Relaxed crystal structures

ScO(OH) (Pmn21), relaxed in HSE06:
{"group": "Pmn2_1", "cell": {"a": 3.195, "b": 4.608, "c": 5.14}, "sites": [["Sc", "2a", 0, 0.2175, 0], ["O", "2a", 0, 0.0087, 0.3497], ["O", "2a", 0, 0.4933, 0.6413], ["H", "2a", 0, 0.3225, 0.5242]]}

MoO(OH) (P21), relaxed in HSE06:
{"group": "P2_1", "cell": {"a": 5.49, "b": 5.245, "c": 5.514, "beta": 117.26}, "sites": [["Mo", "2a", 0.2218, 0, 0.4751], ["Mo", "2a", 0.2355, 0.5103, 0.9636], ["O", "2a", 0.1468, 0.1509, 0.0914], ["O", "2a", 0.1484, 0.3492, 0.5956], ["O", "2a", 0.3598, 0.8646, 0.8763], ["O", "2a", 0.3614, 0.6405, 0.3775], ["H", "2a", 0.2309, 0.0297, 0.0013], ["H", "2a", 0.2754, 0.52, 0.46]]}

PdO(OH) (P21), relaxed in HSE06:
{"group": "P2_1", "cell": {"a": 3.297, "b": 4.92, "c": 4.379, "beta": 94.69}, "sites": [["Pd", "2a", 0.2487, 0, 0.2624], ["O", "2a", 0.2319, 0.6503, 0.017], ["O", "2a", 0.2672, 0.3534, 0.4842], ["H", "2a", 0.2486, 0.5211, 0.2011]]}

YO(OH) (Pmn21), relaxed in HSE06:
{"group": "Pmn2_1", "cell": {"a": 3.491, "b": 4.85, "c": 5.455}, "sites": [["Y", "2a", 0, 0.2178, 0], ["O", "2a", 0, 0.0165, 0.3611], ["O", "2a", 0, 0.4859, 0.632], ["H", "2a", 0, 0.3209, 0.5248]]}

HBO2 (Pmn21), relaxed in HSE06:
{"group": "Pmn2_1", "cell": {"a": 2.367, "b": 5.381, "c": 4.135}, "sites": [["B", "2a", 0, 0.1277, 0], ["O", "2a", 0, -0.0438, 0.2727], ["O", "2a", 0, 0.6661, 0.6141], ["H", "2a", 0, 0.532, 0.4569]]}

AuO(OH) (Pmn21), relaxed in HSE06:
{"group": "Pmn2_1", "cell": {"a": 3.024, "b": 4.598, "c": 7.396}, "sites": [["Au", "2a", 0, 0.2263, 0], ["O", "2a", 0, 0.0251, 0.429], ["O", "2a", 0, 0.5171, 0.5784], ["H", "2a", 0, 0.3187, 0.5138]]}

PtO(OH) (Pmn21), relaxed in HSE06:
{"group": "Pmn2_1", "cell": {"a": 3.089, "b": 4.485, "c": 5.534}, "sites": [["Pt", "2a", 0, 0.2259, 0], ["O", "2a", 0, 0.0232, 0.3846], ["O", "2a", 0, 0.5116, 0.6129], ["H", "2a", 0, 0.3191, 0.5143]]}
